Relaxed structures from a DFT study of these cases:
- the etch reaction 1/2 Al2O3(s) + 3 Hhfac(g) → Al(hfac)3(g) + 1.5 H2O(g) of bulk Al2O3 (R-3c)
- a top Al atom (originally bonded to 3 O) carrying 2 hfac (the surface has 2 H on its O atoms) on bare α-Al2O3(0001)
- a top Al atom (originally bonded to 3 O) carrying 3 hfac (the surface has 3 H on its O atoms) on bare α-Al2O3(0001)
- the reaction Al* + 3 Hhfac(g) → Al vacancy holding 3 H + Al(hfac)3(g) at a top Al atom (originally bonded to 3 O) on bare α-Al2O3(0001)
- the reaction Al(hfac)3* + 3 H* (on O) → Al vacancy holding 3 H + Al(hfac)3(g) at a top Al atom (originally bonded to 3 O) on bare α-Al2O3(0001)
- the reaction Al(hfac)2* + Hhfac(g) → Al(hfac)3* + H* (on O) at a top Al atom (originally bonded to 3 O) on bare α-Al2O3(0001)

They can include metastable forms and reference structures, such as a clean host or a free molecule. Learned potentials proposed many of the starting structures, and made any amorphous part.

A slab (Al56C15F18H6O90), relaxed in r2SCAN+rVV10 with the first 35 atoms held:
185
Lattice="12.5758 0 0 -6.2879 10.891 0 0 0 27.5" pbc="T T F"
Al 0.001 0 6
Al 8.085 1.556 6
Al 3.594 3.112 6
Al -0.897 4.668 6
Al 7.187 6.224 6
Al 2.696 7.78 6
Al -1.796 9.335 6
O 11.002 0.59 6.137
O 1.299 1.069 6.137
O 3.871 1.453 6.137
O 6.511 2.146 6.137
O 9.383 2.625 6.137
O -0.621 3.009 6.137
O 2.019 3.702 6.137
O 4.892 4.181 6.137
O 7.464 4.565 6.137
O -2.472 5.258 6.137
O 0.401 5.737 6.137
O 2.972 6.121 6.137
O 5.612 6.814 6.137
O -4.091 7.293 6.137
O -1.519 7.677 6.137
O 1.121 8.369 6.137
O 3.994 8.848 6.137
O 6.565 9.233 6.137
O -3.37 9.925 6.137
O -0.498 10.404 6.137
O 2.074 10.789 6.137
Al 5.391 1.038 7.002
Al 0.899 2.594 7.002
Al 8.984 4.149 7.002
Al 4.492 5.705 7.002
Al 0.001 7.261 7.002
Al -4.491 8.817 7.002
Al 3.594 10.373 7.002
Al 2.702 0.507 7.287
Al 10.772 2.074 7.279
Al 6.293 3.631 7.283
Al 1.803 5.195 7.277
Al -2.7 6.753 7.287
Al 5.393 8.294 7.282
Al 0.894 9.852 7.287
O 4.281 0.071 8.276
O 6.798 0.562 8.282
O 9.601 0.938 8.28
O -0.218 1.613 8.305
O 2.294 2.126 8.284
O 5.12 2.488 8.275
O 7.891 3.17 8.282
O 10.41 3.657 8.307
O 0.588 4.033 8.287
O 3.357 4.706 8.289
O 5.889 5.226 8.272
O 8.707 5.592 8.281
O -1.119 6.299 8.271
O 1.396 6.776 8.276
O 4.198 7.152 8.267
O 6.973 7.851 8.274
O -3.093 8.354 8.275
O -0.284 8.714 8.275
O 2.482 9.399 8.276
O 4.985 9.889 8.271
O -4.784 10.297 8.299
Al -0.913 4.724 9.149
Al 8.089 1.548 9.161
Al 3.63 3.082 9.169
Al 7.193 6.237 9.173
Al 2.689 7.779 9.17
Al -1.794 9.342 9.188
Al 6.262 10.849 9.189
Al 0.889 2.587 9.474
Al 5.404 1.026 9.625
Al 8.977 4.152 9.627
Al 4.504 5.716 9.581
Al -0.004 7.288 9.621
Al -4.47 8.82 9.637
Al 3.579 10.342 9.584
O 4.661 4.072 10.446
O 7.448 4.765 10.448
O 0.211 5.596 10.445
O 2.98 6.332 10.425
O 5.796 6.703 10.446
O 8.318 7.168 10.449
O 8.388 0.116 10.473
O 11.167 0.446 10.462
O 3.879 1.677 10.46
O 6.73 2.077 10.462
O 9.222 2.541 10.532
O -2.265 5.102 10.477
O -1.524 7.889 10.456
O 1.318 8.268 10.457
O 3.816 8.743 10.485
O 6.57 9.472 10.465
O -3.169 9.84 10.474
O -0.666 10.297 10.462
O 1.106 1.082 10.578
O 2.053 3.542 10.56
O -0.552 3.17 10.657
Al 10.757 1.964 11.425
Al 6.251 3.671 11.375
Al 1.831 5.251 11.363
Al -2.699 6.77 11.507
Al 5.412 8.257 11.486
Al 0.881 9.858 11.488
Al 2.77 0.469 11.57
Al 8.092 1.577 11.737
Al -0.972 4.733 11.745
Al 3.637 3.063 11.799
Al 7.223 6.207 11.756
Al 2.678 7.775 11.76
Al -1.776 9.323 11.785
Al 6.312 10.827 11.829
Al 0.923 2.481 12.013
O 6.976 0.486 12.573
O 9.602 1.143 12.647
O -0.428 1.54 12.6
O 2.47 1.994 12.611
O 5.189 2.665 12.598
O 3.158 4.63 12.553
O 6.022 5.111 12.57
O 8.75 5.732 12.569
O -1.257 6.232 12.578
O 1.525 6.632 12.551
O 4.2 7.323 12.612
O 6.827 7.748 12.573
O -2.923 8.233 12.619
O -0.25 8.897 12.616
O 2.291 9.295 12.641
O -4.733 10.408 12.611
O 7.737 3.198 12.715
O 0.584 4.165 12.664
O 5.159 9.753 12.654
O -2.115 10.869 12.658
Al 3.587 10.357 12.8
O -2.097 3.656 12.887
Al 4.452 5.676 12.94
Al 5.441 1.026 13.142
Al 0.008 7.276 13.113
Al -4.467 8.777 13.141
H 7.122 2.959 13.426
H -1.593 3.101 13.505
H 0.924 4.473 13.511
Al 8.948 4.45 13.718
O 5.979 1.306 14.871
F 4.342 5.286 14.867
O 7.616 5.624 14.866
O 0.131 7.011 14.871
O -4.656 8.651 14.946
O 8.571 3.015 15.004
O -2.413 5.244 15.124
F 11.091 2.054 15.39
F 5.813 3.745 15.411
C 6.569 6.013 15.392
C 6.805 8.484 15.519
F -5.948 10.852 15.514
F 4.774 9.725 15.641
C 5.482 4.971 15.7
C 8.774 2.104 15.832
C 6.152 7.299 15.774
C 6.582 0.855 15.877
F -0.888 9.701 15.901
C 6.082 9.754 16.003
C -0.006 6.84 16.103
C 7.863 1.157 16.333
C -2.223 5.669 16.279
H 5.192 7.37 16.268
C 10.212 2.036 16.404
F 1.743 8.424 16.414
C -0.551 10.739 16.68
C -1.065 6.292 16.797
F 2.19 6.338 16.77
F 5.001 5.03 16.927
C 1.236 7.286 16.901
F 4.608 0.449 17.077
F 10.438 0.95 17.14
H 8.212 0.561 17.162
F 10.481 3.097 17.185
F 8.318 4.637 17.175
F 6.113 9.819 17.348
C 9.242 5.581 17.38
F 8.613 6.767 17.437
F 0.065 10.262 17.768
H -1.015 6.386 17.87
F 1.006 7.452 18.206
F -2.813 5.35 18.594

A slab (Al56C15F18H6O90), relaxed in r2SCAN+rVV10 with the first 35 atoms held:
185
Lattice="12.5758 0 0 -6.2879 10.891 0 0 0 27.5" pbc="T T F"
Al 0.001 0 6
Al 8.085 1.556 6
Al 3.594 3.112 6
Al -0.897 4.668 6
Al 7.187 6.224 6
Al 2.696 7.78 6
Al -1.796 9.335 6
O 11.002 0.59 6.137
O 1.299 1.069 6.137
O 3.871 1.453 6.137
O 6.511 2.146 6.137
O 9.383 2.625 6.137
O -0.621 3.009 6.137
O 2.019 3.702 6.137
O 4.892 4.181 6.137
O 7.464 4.565 6.137
O -2.472 5.258 6.137
O 0.401 5.737 6.137
O 2.972 6.121 6.137
O 5.612 6.814 6.137
O -4.091 7.293 6.137
O -1.519 7.677 6.137
O 1.121 8.369 6.137
O 3.994 8.848 6.137
O 6.565 9.233 6.137
O -3.37 9.925 6.137
O -0.498 10.404 6.137
O 2.074 10.789 6.137
Al 5.391 1.038 7.002
Al 0.899 2.594 7.002
Al 8.984 4.149 7.002
Al 4.492 5.705 7.002
Al 0.001 7.261 7.002
Al -4.491 8.817 7.002
Al 3.594 10.373 7.002
Al 2.708 0.508 7.29
Al 10.771 2.082 7.277
Al 6.294 3.631 7.287
Al 1.801 5.191 7.277
Al -2.7 6.752 7.289
Al 5.395 8.286 7.28
Al 0.888 9.856 7.289
O 4.287 0.068 8.274
O 6.825 0.554 8.3
O 9.6 0.925 8.287
O -0.237 1.601 8.324
O 2.286 2.126 8.288
O 5.123 2.484 8.269
O 7.887 3.178 8.274
O 10.413 3.66 8.288
O 0.583 4.029 8.284
O 3.353 4.707 8.296
O 5.879 5.233 8.265
O 8.706 5.6 8.276
O -1.121 6.3 8.27
O 1.39 6.765 8.271
O 4.187 7.17 8.283
O 6.968 7.857 8.278
O -3.095 8.357 8.278
O -0.281 8.712 8.273
O 2.492 9.384 8.274
O 4.995 9.9 8.281
O -4.781 10.293 8.3
Al -0.923 4.722 9.145
Al 8.095 1.584 9.202
Al 3.645 3.075 9.176
Al 7.192 6.23 9.175
Al 2.654 7.755 9.177
Al -1.79 9.343 9.196
Al 6.294 10.851 9.196
Al 0.882 2.595 9.478
Al 3.584 10.347 9.473
Al 5.416 1.026 9.646
Al 8.956 4.159 9.639
Al 4.501 5.694 9.591
Al -0.02 7.286 9.63
Al -4.459 8.818 9.642
O 7.429 4.797 10.431
O 0.21 5.597 10.445
O 2.985 6.355 10.442
O 5.786 6.714 10.427
O 3.87 1.674 10.45
O 6.739 2.048 10.459
O 9.231 2.526 10.465
O 4.66 4.07 10.457
O -2.271 5.105 10.468
O 8.303 7.183 10.462
O -1.534 7.891 10.453
O 1.317 8.251 10.452
O 6.556 9.478 10.486
O -3.178 9.849 10.479
O -0.661 10.285 10.466
O 8.477 0.038 10.551
O 11.087 0.387 10.589
O 1.076 1.055 10.556
O 2.035 3.546 10.576
O 3.835 8.842 10.558
O -0.548 3.17 10.651
Al 1.825 5.261 11.382
Al 5.425 8.204 11.424
Al 10.723 2.045 11.5
Al 6.295 3.665 11.498
Al -2.708 6.767 11.525
Al 2.791 0.474 11.59
Al 0.843 9.851 11.555
Al -0.977 4.748 11.734
Al 8.046 1.682 11.847
Al 3.637 3.08 11.8
Al 7.225 6.214 11.769
Al 2.64 7.775 11.81
Al -1.78 9.331 11.796
Al -6.221 10.872 11.828
Al 0.918 2.517 12.018
Al 3.462 10.421 12.012
O 6.947 0.494 12.582
O 9.589 1.151 12.614
O -0.407 1.544 12.601
O 2.456 1.995 12.594
O 5.148 2.681 12.61
O 7.729 3.247 12.583
O 3.152 4.65 12.566
O 6.006 5.166 12.582
O 8.737 5.749 12.589
O -1.266 6.233 12.571
O 1.502 6.631 12.583
O 4.205 7.349 12.605
O 6.797 7.787 12.591
O -2.924 8.237 12.606
O -0.272 8.879 12.639
O 2.291 9.314 12.614
O 0.569 4.183 12.676
O 5.074 9.798 12.653
O -4.746 10.393 12.652
O -2.104 10.884 12.651
O 10.474 3.618 12.791
Al 4.442 5.697 12.986
Al 5.437 1.07 13.196
Al -0.021 7.266 13.164
Al -4.446 8.757 13.181
H -1.612 3.192 13.514
H 0.892 4.492 13.529
Al 8.775 4.287 13.574
H 5.112 9.484 13.562
O 8.512 2.809 14.87
F 4.413 5.498 14.898
O 7.67 5.541 14.889
O 0.036 6.958 14.902
O 5.695 1.181 14.968
O -4.446 8.562 14.973
O -2.394 5.009 15.084
F 11.07 2.226 15.242
F 10.486 0.13 15.287
F 5.743 3.788 15.351
C 8.727 1.746 15.464
C 6.7 5.973 15.51
C 5.523 5.003 15.737
C 6.456 0.678 15.849
C 10.199 1.351 15.758
C 7.241 8.379 15.858
F -5.665 10.713 16
C 7.808 0.847 16.059
C -0.025 6.657 16.122
C 6.496 7.244 16.098
F -1.024 9.54 16.099
C -2.139 5.294 16.262
F 1.692 8.271 16.441
H 8.244 0.169 16.781
C -0.995 5.949 16.793
F 2.183 6.192 16.771
H 5.69 7.327 16.813
C 7.021 9.612 16.751
C -0.597 10.615 16.785
F 5.011 5.025 16.947
C 1.21 7.121 16.916
F 10.409 1.329 17.086
F 8.448 4.133 17.072
F 4.614 0.348 17.276
C 9.445 4.946 17.419
F 5.922 9.517 17.514
F -4.499 9.764 17.561
F 0.128 10.177 17.822
H -0.89 5.92 17.867
F 8.895 6.088 17.877
F 0.981 7.265 18.224
F -2.487 4.364 18.444

A slab (Al56C15F18H6O90), relaxed in r2SCAN+rVV10 with the first 35 atoms held:
185
Lattice="12.5758 0 0 -6.2879 10.891 0 0 0 27.5" pbc="T T F"
Al 0.001 0 6
Al 8.085 1.556 6
Al 3.594 3.112 6
Al -0.897 4.668 6
Al 7.187 6.224 6
Al 2.696 7.78 6
Al -1.796 9.335 6
O 11.002 0.59 6.137
O 1.299 1.069 6.137
O 3.871 1.453 6.137
O 6.511 2.146 6.137
O 9.383 2.625 6.137
O -0.621 3.009 6.137
O 2.019 3.702 6.137
O 4.892 4.181 6.137
O 7.464 4.565 6.137
O -2.472 5.258 6.137
O 0.401 5.737 6.137
O 2.972 6.121 6.137
O 5.612 6.814 6.137
O -4.091 7.293 6.137
O -1.519 7.677 6.137
O 1.121 8.369 6.137
O 3.994 8.848 6.137
O 6.565 9.233 6.137
O -3.37 9.925 6.137
O -0.498 10.404 6.137
O 2.074 10.789 6.137
Al 5.391 1.038 7.002
Al 0.899 2.594 7.002
Al 8.984 4.149 7.002
Al 4.492 5.705 7.002
Al 0.001 7.261 7.002
Al -4.491 8.817 7.002
Al 3.594 10.373 7.002
Al 2.701 0.51 7.286
Al 10.772 2.073 7.281
Al 6.293 3.629 7.282
Al 1.802 5.194 7.276
Al -2.699 6.75 7.288
Al 5.392 8.295 7.285
Al 0.895 9.853 7.288
O 4.278 0.067 8.278
O 6.796 0.555 8.275
O 9.598 0.93 8.275
O -0.218 1.615 8.291
O 2.296 2.13 8.276
O 5.114 2.489 8.268
O 7.884 3.175 8.278
O 10.409 3.662 8.306
O 0.593 4.043 8.279
O 3.363 4.713 8.29
O 5.892 5.227 8.277
O 8.705 5.595 8.279
O -1.117 6.299 8.275
O 1.397 6.775 8.28
O 4.201 7.153 8.276
O 6.975 7.847 8.283
O -3.094 8.351 8.286
O -0.287 8.71 8.284
O 2.483 9.393 8.278
O 4.987 9.89 8.274
O -4.783 10.293 8.301
Al 8.088 1.55 9.162
Al 3.63 3.089 9.166
Al -0.909 4.717 9.157
Al 7.198 6.227 9.17
Al 2.688 7.78 9.172
Al -1.796 9.342 9.195
Al 6.259 10.866 9.187
Al 0.891 2.597 9.467
Al 5.4 1.021 9.615
Al 8.979 4.135 9.628
Al 4.503 5.711 9.581
Al -0.008 7.283 9.618
Al -4.476 8.824 9.631
Al 3.582 10.354 9.59
O 3.874 1.676 10.448
O 6.707 2.044 10.438
O 2.978 6.331 10.439
O 8.371 0.085 10.475
O 11.162 0.451 10.483
O 1.11 1.083 10.543
O 9.208 2.501 10.484
O 2.082 3.561 10.536
O 4.678 4.083 10.458
O 7.465 4.78 10.469
O -2.286 5.142 10.468
O 0.198 5.611 10.463
O 5.796 6.696 10.464
O 8.32 7.172 10.475
O -1.526 7.886 10.483
O 1.312 8.256 10.466
O 3.815 8.745 10.496
O 6.563 9.464 10.461
O -3.169 9.834 10.488
O -0.678 10.289 10.47
O -0.514 3.172 10.611
Al 6.283 3.634 11.413
Al 1.815 5.245 11.374
Al 2.768 0.5 11.544
Al 10.744 2.019 11.53
Al -2.692 6.784 11.494
Al 5.408 8.261 11.48
Al 0.876 9.837 11.485
Al 8.077 1.53 11.723
Al -1.003 4.707 11.745
Al 7.208 6.204 11.747
Al 3.613 3.083 11.775
Al 2.678 7.762 11.764
Al -1.784 9.349 11.803
Al 6.286 10.841 11.792
Al 0.892 2.475 12.004
O 7.713 3.107 12.548
O 6.955 0.441 12.592
O -0.411 1.505 12.597
O 2.451 2.011 12.59
O 5.14 2.692 12.585
O 10.495 3.551 12.615
H 9.549 3.764 12.551
O 0.585 4.168 12.636
O 3.152 4.637 12.569
O 6.063 5.111 12.631
O -1.287 6.202 12.64
O 1.519 6.628 12.574
O 4.206 7.316 12.619
O 6.825 7.751 12.583
O -0.265 8.883 12.624
O -4.739 10.445 12.557
O 4.174 0.01 12.68
O 9.571 1.103 12.657
O 8.726 5.805 12.683
O -2.935 8.249 12.667
O 2.289 9.272 12.653
O 5.176 9.74 12.673
Al 3.592 10.336 12.783
Al 4.47 5.661 12.894
Al 5.451 1.085 13.116
Al -0.002 7.264 13.094
Al -4.5 8.837 13.085
H 7.359 3.093 13.44
H 0.878 4.414 13.518
Al 8.79 5.546 14.349
O 6.282 1.754 14.786
F 4.31 5.369 14.911
O 0.076 7.106 14.916
O -4.884 9.052 14.9
O 8.575 3.881 15.008
O 7.374 6.325 15.081
F 0.288 0.525 15.252
O -2.564 6.307 15.419
C 6.537 9.045 15.382
F -0.547 10.186 15.365
C 7.157 1.197 15.481
F -1.322 3.697 15.454
C 6.241 6.647 15.507
F 4.627 10.469 15.489
F 1.571 9.809 15.639
C 9.025 2.896 15.669
C 5.754 7.924 15.675
C 5.951 10.405 15.802
C 8.394 1.693 15.937
C 5.311 5.494 15.9
F 2.468 7.289 15.926
C 0.565 10.643 15.935
F 5.919 4.334 15.964
H 4.76 8.062 16.073
C 0.11 7.055 16.151
C 10.415 3.113 16.305
H 8.968 0.999 16.535
C -2.257 6.658 16.597
F 10.972 1.994 16.758
C 1.51 6.986 16.797
F 4.653 5.717 17.026
C -0.985 6.989 17.022
F 6.033 10.517 17.145
F 1.721 5.728 17.228
F 0.391 10.608 17.271
F 10.278 3.939 17.372
F 8.315 5.729 17.53
F -4.062 7.884 17.478
C -3.385 6.737 17.647
F 1.615 7.802 17.855
H -0.81 7.13 18.077
F -2.912 6.72 18.896

A slab (Al56C15F18H6O90), relaxed in r2SCAN+rVV10 with the first 35 atoms held:
185
Lattice="12.5758 0 0 -6.2879 10.891 0 0 0 27.5" pbc="T T F"
Al 0.001 0 6
Al 8.085 1.556 6
Al 3.594 3.112 6
Al -0.897 4.668 6
Al 7.187 6.224 6
Al 2.696 7.78 6
Al -1.796 9.335 6
O 11.002 0.59 6.137
O 1.299 1.069 6.137
O 3.871 1.453 6.137
O 6.511 2.146 6.137
O 9.383 2.625 6.137
O -0.621 3.009 6.137
O 2.019 3.702 6.137
O 4.892 4.181 6.137
O 7.464 4.565 6.137
O -2.472 5.258 6.137
O 0.401 5.737 6.137
O 2.972 6.121 6.137
O 5.612 6.814 6.137
O -4.091 7.293 6.137
O -1.519 7.677 6.137
O 1.121 8.369 6.137
O 3.994 8.848 6.137
O 6.565 9.233 6.137
O -3.37 9.925 6.137
O -0.498 10.404 6.137
O 2.074 10.789 6.137
Al 5.391 1.038 7.002
Al 0.899 2.594 7.002
Al 8.984 4.149 7.002
Al 4.492 5.705 7.002
Al 0.001 7.261 7.002
Al -4.491 8.817 7.002
Al 3.594 10.373 7.002
Al 2.7 0.507 7.289
Al 10.773 2.07 7.28
Al 6.291 3.631 7.281
Al 1.804 5.195 7.278
Al -2.699 6.754 7.283
Al 5.392 8.296 7.284
Al 0.896 9.852 7.288
O 4.28 0.071 8.276
O 6.793 0.564 8.28
O 9.599 0.942 8.283
O -0.214 1.615 8.303
O 2.295 2.127 8.286
O 5.12 2.49 8.277
O 7.891 3.169 8.283
O 10.409 3.657 8.301
O 0.591 4.034 8.289
O 3.358 4.708 8.29
O 5.89 5.225 8.275
O 8.703 5.591 8.276
O -1.116 6.3 8.265
O 1.398 6.778 8.281
O 4.199 7.149 8.269
O 6.972 7.849 8.275
O -3.093 8.35 8.273
O -0.283 8.714 8.275
O 2.48 9.401 8.279
O 4.985 9.888 8.271
O -4.786 10.294 8.299
Al -0.909 4.726 9.134
Al 8.085 1.541 9.163
Al 3.628 3.084 9.172
Al 7.188 6.238 9.175
Al 2.695 7.785 9.177
Al -1.794 9.341 9.184
Al 6.258 10.851 9.193
Al 0.893 2.584 9.484
Al 5.401 1.025 9.627
Al 8.972 4.152 9.587
Al 4.499 5.72 9.582
Al 0.005 7.293 9.619
Al -4.473 8.818 9.634
Al 3.579 10.344 9.608
O 4.659 4.078 10.45
O -2.263 5.111 10.445
O 0.221 5.594 10.446
O 2.979 6.329 10.437
O -1.517 7.885 10.45
O 8.369 0.126 10.466
O 11.178 0.447 10.456
O 3.88 1.68 10.46
O 6.73 2.078 10.471
O 9.224 2.556 10.548
O 7.457 4.76 10.45
O 5.796 6.699 10.456
O 8.314 7.164 10.452
O 1.317 8.268 10.47
O 3.811 8.728 10.473
O 6.571 9.46 10.469
O -3.171 9.834 10.464
O -0.662 10.297 10.464
O 1.118 1.07 10.579
O 2.066 3.548 10.566
O -0.532 3.153 10.667
Al 6.243 3.671 11.363
Al 1.842 5.251 11.38
Al 10.781 1.926 11.49
Al -2.698 6.764 11.496
Al 5.398 8.261 11.496
Al 0.89 9.866 11.505
Al 2.756 0.461 11.562
Al 8.088 1.552 11.743
Al -0.938 4.733 11.718
Al 3.629 3.062 11.802
Al 7.221 6.209 11.759
Al 2.678 7.794 11.77
Al -1.775 9.323 11.77
Al 6.306 10.797 11.836
H 9.699 3.777 11.902
Al 0.909 2.462 12.032
O 6.961 0.496 12.611
O 9.589 1.113 12.636
O -0.411 1.492 12.616
O 2.467 1.987 12.614
O 5.191 2.669 12.594
O 10.336 3.667 12.64
O 3.165 4.628 12.582
O 6.032 5.103 12.574
O 8.744 5.732 12.582
O -1.258 6.216 12.568
O 1.521 6.637 12.576
O 4.194 7.321 12.62
O 6.819 7.737 12.603
O -2.914 8.223 12.595
O -0.253 8.904 12.619
O 2.305 9.313 12.65
O 5.135 9.739 12.642
O -4.735 10.383 12.625
O -2.132 10.861 12.634
O 0.572 4.153 12.674
O 7.739 3.191 12.758
Al 4.465 5.678 12.938
Al 3.596 10.357 13.021
Al 5.403 1.026 13.142
Al -0.009 7.28 13.097
Al -4.453 8.752 13.143
H 7.059 2.988 13.419
H 0.888 4.445 13.534
Al 8.944 4.432 13.738
O 5.653 1.202 14.929
O 7.717 5.443 14.888
F 4.457 5.458 14.903
O -0.042 7.034 14.879
F 3.815 10.643 14.944
O 8.511 2.714 15.044
O -4.413 8.533 14.953
O -2.346 4.951 15.078
F 11.001 1.768 15.182
F 5.755 3.742 15.354
C 8.635 1.591 15.544
C 6.747 5.911 15.494
C 10.069 1.016 15.676
C 5.544 4.974 15.718
C 6.323 0.616 15.828
C 7.27 8.336 15.819
F -1.317 9.567 15.883
F -5.911 10.616 15.878
C 7.669 0.721 16.108
C -0.004 6.658 16.064
C 6.555 7.178 16.071
C -2.014 5.153 16.269
F 1.739 8.255 16.335
F 2.217 6.17 16.656
C 6.964 9.581 16.669
C -0.816 10.535 16.662
C -0.912 5.867 16.76
C 1.263 7.109 16.825
H 5.721 7.268 16.752
H 1.772 10.871 16.792
F 10.372 0.636 16.904
F 5.054 5.003 16.944
F 4.448 0.31 17.209
F 8.449 4.39 17.173
C 9.761 4.449 17.407
F -4.531 9.905 17.39
F 10.208 3.184 17.54
F 5.941 9.4 17.521
F -0.134 9.946 17.659
H -0.737 5.795 17.822
F 1.068 7.258 18.139
F -2.656 5.052 18.592

A slab (Al56C15F18H6O90), relaxed in r2SCAN+rVV10 with the first 35 atoms held:
185
Lattice="12.5758 0 0 -6.2879 10.891 0 0 0 27.5" pbc="T T F"
Al 0.001 0 6
Al 8.085 1.556 6
Al 3.594 3.112 6
Al -0.897 4.668 6
Al 7.187 6.224 6
Al 2.696 7.78 6
Al -1.796 9.335 6
O 11.002 0.59 6.137
O 1.299 1.069 6.137
O 3.871 1.453 6.137
O 6.511 2.146 6.137
O 9.383 2.625 6.137
O -0.621 3.009 6.137
O 2.019 3.702 6.137
O 4.892 4.181 6.137
O 7.464 4.565 6.137
O -2.472 5.258 6.137
O 0.401 5.737 6.137
O 2.972 6.121 6.137
O 5.612 6.814 6.137
O -4.091 7.293 6.137
O -1.519 7.677 6.137
O 1.121 8.369 6.137
O 3.994 8.848 6.137
O 6.565 9.233 6.137
O -3.37 9.925 6.137
O -0.498 10.404 6.137
O 2.074 10.789 6.137
Al 5.391 1.038 7.002
Al 0.899 2.594 7.002
Al 8.984 4.149 7.002
Al 4.492 5.705 7.002
Al 0.001 7.261 7.002
Al -4.491 8.817 7.002
Al 3.594 10.373 7.002
Al 2.698 0.519 7.281
Al 10.775 2.074 7.282
Al 6.288 3.624 7.285
Al 1.801 5.188 7.284
Al -2.693 6.745 7.28
Al 5.388 8.3 7.28
Al 0.9 9.856 7.287
O 4.272 0.069 8.276
O 6.79 0.558 8.278
O 9.592 0.935 8.274
O -0.216 1.628 8.272
O 2.297 2.128 8.279
O 5.107 2.492 8.281
O 7.876 3.177 8.283
O 10.391 3.674 8.297
O 0.613 4.053 8.285
O 3.375 4.716 8.299
O 5.889 5.218 8.281
O 8.702 5.597 8.287
O -1.115 6.289 8.29
O 1.403 6.778 8.287
O 4.205 7.148 8.275
O 6.97 7.839 8.275
O -3.09 8.339 8.278
O -0.289 8.706 8.281
O 2.482 9.397 8.273
O 4.99 9.898 8.264
O -4.778 10.279 8.279
Al 7.178 6.214 9.148
Al 12.56 0.002 9.158
Al 8.084 1.547 9.177
Al 3.604 3.09 9.192
Al -0.887 4.677 9.173
Al 2.703 7.785 9.17
Al -1.796 9.355 9.163
Al 0.894 2.601 9.544
Al 5.407 1.032 9.621
Al 8.974 4.121 9.611
Al 4.486 5.695 9.583
Al 0.028 7.281 9.605
Al -4.506 8.838 9.592
Al 3.585 10.371 9.597
O 11.177 0.489 10.447
O 8.298 7.179 10.439
O 6.549 9.457 10.423
O 8.369 0.107 10.471
O 1.113 1.019 10.469
O 3.878 1.673 10.456
O 6.712 2.051 10.455
O 9.2 2.512 10.477
O -0.596 3.228 10.5
O 2.137 3.574 10.542
O 4.708 4.081 10.507
O 7.484 4.787 10.492
O -2.279 5.146 10.489
O 0.182 5.662 10.507
O 2.991 6.317 10.474
O 5.789 6.689 10.465
O -1.527 7.884 10.477
O 1.318 8.277 10.459
O 3.82 8.744 10.46
O -3.181 9.774 10.472
O -0.68 10.279 10.455
Al -2.707 6.752 11.213
Al 10.751 2.059 11.44
Al 5.408 8.313 11.442
Al 2.726 0.505 11.46
Al 6.3 3.602 11.462
Al 1.801 5.211 11.494
Al 0.892 9.866 11.489
Al -0.007 0.017 11.723
Al 7.178 6.217 11.722
Al 2.706 7.804 11.738
Al 8.1 1.543 11.765
Al 3.651 3.069 11.815
Al -0.904 4.728 11.778
Al -1.798 9.324 11.762
Al 0.925 2.622 12.417
O 6.83 7.756 12.547
O -4.755 10.472 12.495
O 6.951 0.464 12.606
O 9.622 1.116 12.647
O -0.406 1.564 12.582
O 2.486 1.986 12.619
O 7.744 3.134 12.584
O -2.082 3.608 12.573
O 3.21 4.621 12.638
H 8.941 4.805 12.624
O 6.094 5.12 12.648
O 8.808 5.785 12.635
O 1.587 6.685 12.571
O 4.235 7.371 12.611
O -0.289 8.888 12.616
O 2.31 9.312 12.634
O 5.186 9.792 12.603
O -2.195 10.841 12.569
O 5.173 2.616 12.654
O 0.59 4.287 12.656
Al 4.499 5.706 12.747
O -1.332 6.318 12.752
O -3.034 8.159 12.756
Al 3.614 10.353 12.971
Al 5.382 0.948 13.131
Al 0.118 7.315 13.14
Al -4.623 8.914 13.137
H 7.425 3.13 13.488
H 10.582 3.262 13.463
Al -2.744 6.734 13.937
O -5.282 9.447 14.809
O 5.294 0.383 14.875
O 0.264 7.039 14.934
O 8.18 6.952 14.877
O -2.238 5.332 15.045
F 3.966 9.866 14.985
F 7.555 4.354 15.228
O -2.099 8.171 15.177
F 2.896 6.673 15.327
C 7.032 6.68 15.315
C 6.238 8.948 15.278
F 10.009 2.672 15.411
F 3.74 2.536 15.518
C 6.004 7.602 15.51
F 11.872 0.322 15.568
F 5.475 4.902 15.55
C 0.628 6.107 15.695
C 5.174 9.98 15.726
C -1.422 4.711 15.765
C 6.75 5.248 15.799
C 4.549 0.354 15.883
H 5.061 7.275 15.919
C -0.101 5 16.108
C -2.369 8.786 16.235
C 2.037 6.302 16.284
C 10.532 3.44 16.383
C 4.253 1.752 16.47
C -2.261 10.148 16.562
H 0.395 4.302 16.763
F 5.4 2.31 16.897
F 2.52 5.206 16.875
F 4.795 9.78 16.981
F -1.164 2.698 17.062
F 6.934 5.181 17.127
F 9.545 3.778 17.218
F 2.001 7.287 17.199
F -2.881 6.667 17.251
C -2.978 7.984 17.423
F 3.399 1.741 17.502
H -2.712 10.398 17.513
F -4.281 8.284 17.586
F -2.352 8.285 18.572
